Relaxed structures: I4/mcm Nb5Ge3(110) on Fm-3m Cu(110)

1 cell of Nb5Ge3(110) on 4 of Cu(110), with [001] along [1-10]; the film is strained by −0.7% and −1.5% in the plane and +0.9% along its normal. The learned potential PET-MAD placed the film on the substrate, for up to three pairs of terminations. DFT then relaxed up to 6 Å on each side of the interface, with the rest of the substrate held and the rest of the film rigid, and the same atoms of each slab alone.

The interface (40 Cu, 12 Ge and 20 Nb atoms), relaxed in r2SCAN+rVV10:
72
Lattice="-5.0479 0 0 -2.5239 -7.1388 0 0 0 40.32" pbc="T T F"
Cu -6.306 -5.356 7.124
Cu -3.782 -5.356 7.124
Cu -3.782 -1.787 7.124
Cu -1.258 -1.787 7.124
Cu -5.044 -3.571 8.259
Cu -2.52 -3.571 8.259
Cu -5.044 -0.002 8.259
Cu -2.52 -0.002 8.259
Cu -6.305 -5.354 9.557
Cu -3.781 -5.354 9.557
Cu -3.781 -1.784 9.557
Cu -1.257 -1.784 9.557
Cu -5.046 -3.57 10.792
Cu -2.523 -3.57 10.792
Cu -5.046 0 10.792
Cu -2.523 0 10.792
Cu -6.31 -5.354 12.03
Cu -3.786 -5.354 12.03
Cu -3.786 -1.785 12.03
Cu -1.262 -1.785 12.03
Cu -5.046 -3.57 13.294
Cu -2.528 -3.57 13.294
Cu -2.525 -0.001 13.305
Cu -0.002 -0.001 13.309
Cu -6.31 -5.366 14.557
Cu -3.788 -5.373 14.576
Cu -3.788 -1.769 14.575
Cu -1.267 -1.775 14.558
Cu -5.042 -3.571 15.753
Cu -2.536 -3.573 15.753
Cu -2.526 -0.001 15.837
Cu -0.002 -0.001 15.845
Cu -6.309 -5.451 17.115
Cu -1.266 -1.694 17.112
Cu -3.791 -5.456 17.16
Cu -3.784 -1.691 17.152
Cu -5.055 -3.566 18.095
Cu -2.518 -3.576 18.095
Cu -5.049 -0.007 18.554
Cu -2.526 -0.008 18.554
Nb -6.299 -5.095 19.935
Nb -1.275 -2.059 19.937
Ge -3.787 -3.581 20.103
Nb -3.804 -6.173 20.935
Nb -3.771 -0.986 20.936
Ge -6.318 -5.941 22.448
Ge -1.257 -1.216 22.45
Nb -5.048 -3.581 22.467
Nb -2.527 -3.576 22.467
Nb -3.795 -6.112 23.892
Nb -3.78 -1.045 23.891
Ge -3.787 -3.579 24.847
Nb -6.3 -5.031 25.005
Nb -1.274 -2.127 25.006
Ge -5.049 -0.01 26.06
Ge -2.525 -0.01 26.061
Nb -3.786 -5.015 27.123
Nb -3.788 -2.144 27.124
Ge -6.311 -3.579 27.294
Nb -6.312 -6.114 28.206
Nb -1.264 -1.042 28.206
Ge -3.788 -5.943 29.675
Nb -5.06 -3.579 29.691
Nb -2.516 -3.579 29.692
Ge -3.788 -1.214 29.674
Nb -6.309 -6.096 31.101
Nb -1.258 -1.065 31.102
Ge -6.306 -3.58 32.132
Nb -3.782 -5.043 32.196
Nb -3.78 -2.114 32.196
Ge -5.047 -0.008 33.278
Ge -2.521 -0.008 33.28

The strained slab of I4/mcm Nb5Ge3(110) alone (12 Ge and 20 Nb atoms), relaxed in r2SCAN+rVV10:
32
Lattice="-5.0479 0 0 -2.5239 -7.1388 0 0 0 26.88" pbc="T T F"
Ge -3.786 -3.588 6.737
Nb -6.297 -5.034 6.834
Nb -1.278 -2.148 6.838
Nb -3.817 -6.101 7.848
Nb -3.757 -1.073 7.846
Nb -5.041 -3.592 9.249
Ge -6.327 -5.944 9.283
Nb -2.534 -3.584 9.25
Ge -1.248 -1.231 9.284
Nb -3.799 -6.112 10.709
Nb -3.776 -1.064 10.708
Ge -3.788 -3.587 11.65
Nb -6.298 -5.033 11.836
Nb -1.277 -2.143 11.836
Ge -5.049 -0.019 12.881
Ge -2.526 -0.019 12.882
Nb -3.787 -5.024 13.944
Nb -3.788 -2.153 13.945
Ge -6.311 -3.589 14.115
Nb -6.313 -6.123 15.027
Nb -1.265 -1.052 15.027
Ge -3.788 -5.953 16.496
Nb -5.06 -3.588 16.512
Nb -2.516 -3.588 16.513
Ge -3.789 -1.223 16.495
Nb -6.309 -6.106 17.922
Nb -1.258 -1.074 17.923
Nb -3.783 -5.052 19.017
Ge -6.306 -3.589 18.953
Nb -3.78 -2.123 19.017
Ge -5.048 -0.017 20.099
Ge -2.521 -0.017 20.101

The interface (40 Cu, 12 Ge and 20 Nb atoms), relaxed in r2SCAN+rVV10:
72
Lattice="-5.0479 0 0 -2.5239 -7.1388 0 0 0 40.32" pbc="T T F"
Cu -6.306 -5.356 6.89
Cu -3.782 -5.356 6.89
Cu -3.782 -1.787 6.89
Cu -1.258 -1.787 6.89
Cu -5.044 -3.571 8.025
Cu -2.52 -3.571 8.025
Cu -5.044 -0.002 8.025
Cu -2.52 -0.002 8.025
Cu -6.305 -5.354 9.323
Cu -3.781 -5.354 9.323
Cu -3.781 -1.784 9.323
Cu -1.257 -1.784 9.323
Cu -5.046 -3.57 10.558
Cu -2.523 -3.57 10.558
Cu -5.046 0 10.558
Cu -2.523 0 10.558
Cu -6.31 -5.354 11.796
Cu -3.786 -5.354 11.796
Cu -3.786 -1.785 11.796
Cu -1.262 -1.785 11.796
Cu -5.048 -7.133 13.038
Cu -5.045 -3.575 13.038
Cu -2.529 -3.568 13.092
Cu -5.04 -0.002 13.091
Cu -6.32 -5.351 14.343
Cu -3.766 -5.36 14.344
Cu -3.782 -1.784 14.349
Cu -1.258 -1.786 14.31
Cu -5.044 -7.122 15.493
Cu -5.036 -3.589 15.492
Cu -2.519 -7.12 15.68
Cu -2.515 -3.59 15.678
Cu -1.252 -1.79 16.764
Cu -6.304 -5.386 16.921
Cu -3.763 -5.323 16.925
Cu -3.776 -1.784 16.874
Cu -5.078 -3.537 17.868
Cu -2.463 -0.038 17.867
Cu -2.595 -3.692 18.447
Cu -7.464 -7.002 18.451
Ge -1.237 -1.779 19.244
Nb -5.068 -6.752 20.328
Nb -4.968 -3.932 20.331
Ge -2.495 -5.343 20.363
Nb -2.532 -2.801 21.353
Nb -4.986 -0.746 21.351
Nb -6.29 -5.344 22.823
Nb -3.751 -5.343 22.823
Ge -5.039 -2.975 22.826
Ge -2.479 -0.572 22.825
Nb -2.487 -2.805 24.279
Nb -5.03 -0.742 24.279
Ge -2.496 -5.343 25.212
Nb -5.02 -6.779 25.383
Nb -5.022 -3.907 25.382
Ge -3.759 -1.774 26.444
Ge -1.235 -1.774 26.446
Nb -2.496 -6.779 27.508
Nb -2.498 -3.908 27.508
Ge -5.021 -5.344 27.679
Nb -5.027 -2.808 28.598
Nb -2.493 -0.738 28.598
Ge -2.526 -2.982 30.047
Ge -4.99 -0.565 30.047
Nb -3.767 -5.35 30.085
Nb -6.273 -5.336 30.089
Nb -5.078 -2.821 31.468
Nb -2.431 -0.728 31.468
Ge -5.012 -5.344 32.522
Nb -2.517 -6.807 32.556
Nb -2.471 -3.88 32.553
Ge -3.761 -1.775 33.534

The strained slab of I4/mcm Nb5Ge3(110) alone (12 Ge and 20 Nb atoms), relaxed in r2SCAN+rVV10:
32
Lattice="-5.0479 0 0 -2.5239 -7.1388 0 0 0 28" pbc="T T F"
Ge -1.229 -1.776 6.893
Nb -5.022 -6.826 7.88
Ge -2.49 -5.345 7.856
Nb -5.007 -3.865 7.88
Nb -2.553 -2.824 8.941
Nb -4.954 -0.728 8.941
Nb -6.283 -5.355 10.371
Nb -3.748 -5.336 10.37
Ge -5.051 -2.984 10.378
Ge -2.456 -0.568 10.379
Nb -2.484 -2.799 11.842
Nb -5.023 -0.754 11.842
Ge -2.491 -5.345 12.767
Nb -5.014 -6.782 12.938
Nb -5.017 -3.909 12.937
Ge -3.753 -1.776 13.999
Ge -1.23 -1.776 14.001
Nb -2.491 -6.781 15.063
Nb -2.492 -3.91 15.063
Ge -5.015 -5.346 15.234
Nb -5.022 -2.811 16.153
Nb -2.487 -0.74 16.153
Nb -3.762 -5.352 17.64
Nb -6.267 -5.338 17.644
Ge -2.521 -2.985 17.602
Ge -4.985 -0.567 17.602
Nb -5.072 -2.823 19.023
Nb -2.425 -0.73 19.023
Nb -2.512 -6.809 20.111
Ge -5.007 -5.346 20.077
Nb -2.466 -3.882 20.108
Ge -3.756 -1.777 21.089

The interface (40 Cu, 12 Ge and 20 Nb atoms), relaxed in r2SCAN+rVV10:
72
Lattice="-5.0479 0 0 -2.5239 -7.1388 0 0 0 40.32" pbc="T T F"
Cu -6.306 -5.356 7.298
Cu -3.782 -5.356 7.298
Cu -3.782 -1.787 7.298
Cu -1.258 -1.787 7.298
Cu -5.044 -3.571 8.433
Cu -2.52 -3.571 8.433
Cu -5.044 -0.002 8.433
Cu -2.52 -0.002 8.433
Cu -6.305 -5.354 9.731
Cu -3.781 -5.354 9.731
Cu -3.781 -1.784 9.731
Cu -1.257 -1.784 9.731
Cu -5.046 -3.57 10.966
Cu -2.523 -3.57 10.966
Cu -5.046 0 10.966
Cu -2.523 0 10.966
Cu -6.31 -5.354 12.204
Cu -3.786 -5.354 12.204
Cu -3.786 -1.785 12.204
Cu -1.262 -1.785 12.204
Cu -2.527 -3.563 13.449
Cu -2.523 -0.006 13.449
Cu -2.524 -7.136 13.496
Cu -5.05 -3.573 13.496
Cu -6.311 -5.354 14.738
Cu -3.788 -5.354 14.741
Cu -3.801 -1.785 14.742
Cu -1.25 -1.785 14.742
Cu -2.529 -3.553 15.918
Cu -2.523 -0.017 15.918
Cu -5.052 -3.552 16.074
Cu -5.047 -0.018 16.073
Cu -6.312 -5.355 17.208
Cu -3.788 -5.356 17.214
Cu -3.79 -1.786 17.295
Cu -1.262 -1.782 17.295
Cu -5.056 -7.122 18.332
Cu -2.522 -3.587 18.33
Cu -5.045 -3.272 18.918
Cu -5.056 -0.287 18.912
Ge -6.313 -5.348 19.745
Ge -3.789 -5.348 19.742
Nb -2.512 -3.195 20.901
Nb -2.542 -0.357 20.904
Ge -5.051 -1.776 20.957
Nb -2.522 -6.375 21.929
Nb -5.056 -4.317 21.929
Ge -5.051 -6.542 23.408
Ge -2.527 -4.149 23.407
Nb -3.793 -1.776 23.405
Nb -1.261 -1.776 23.405
Nb -2.519 -6.378 24.866
Nb -5.06 -4.313 24.866
Ge -5.051 -1.776 25.795
Nb -2.526 -3.212 25.965
Nb -2.529 -0.34 25.964
Ge -6.313 -5.346 27.028
Ge -3.789 -5.346 27.027
Nb -5.05 -3.212 28.09
Nb -5.052 -0.341 28.09
Ge -2.527 -1.777 28.261
Nb -5.052 -6.382 29.19
Nb -2.529 -4.308 29.191
Ge -2.529 -6.55 30.617
Ge -5.054 -4.141 30.619
Nb -3.784 -1.777 30.676
Nb -1.272 -1.776 30.674
Nb -5.045 -6.394 32.063
Nb -2.527 -4.298 32.062
Nb -5.046 -3.171 33.066
Ge -2.52 -1.78 33.141
Nb -5.048 -0.386 33.056

The strained slab of I4/mcm Nb5Ge3(110) alone (12 Ge and 20 Nb atoms), relaxed in r2SCAN+rVV10:
32
Lattice="-5.0479 0 0 -2.5239 -7.1388 0 0 0 26.88" pbc="T T F"
Ge -6.313 -5.346 6.743
Ge -3.789 -5.345 6.747
Nb -2.523 -3.237 7.872
Ge -5.051 -1.776 7.873
Nb -2.531 -0.315 7.872
Nb -2.518 -6.42 8.909
Nb -5.06 -4.271 8.91
Ge -5.057 -6.537 10.359
Ge -2.522 -4.154 10.359
Nb -3.79 -1.777 10.368
Nb -1.265 -1.775 10.367
Nb -2.525 -6.377 11.847
Nb -5.054 -4.314 11.846
Ge -5.051 -1.776 12.761
Nb -2.526 -3.212 12.932
Nb -2.529 -0.34 12.931
Ge -6.314 -5.346 13.995
Ge -3.79 -5.346 13.993
Nb -5.051 -3.212 15.057
Nb -5.052 -0.341 15.057
Ge -2.527 -1.777 15.228
Nb -5.053 -6.382 16.157
Nb -2.53 -4.308 16.158
Ge -2.529 -6.55 17.584
Ge -5.054 -4.141 17.585
Nb -3.784 -1.777 17.643
Nb -1.272 -1.776 17.641
Nb -5.045 -6.394 19.03
Nb -2.527 -4.298 19.029
Nb -5.046 -3.171 20.032
Nb -5.048 -0.386 20.023
Ge -2.521 -1.78 20.108
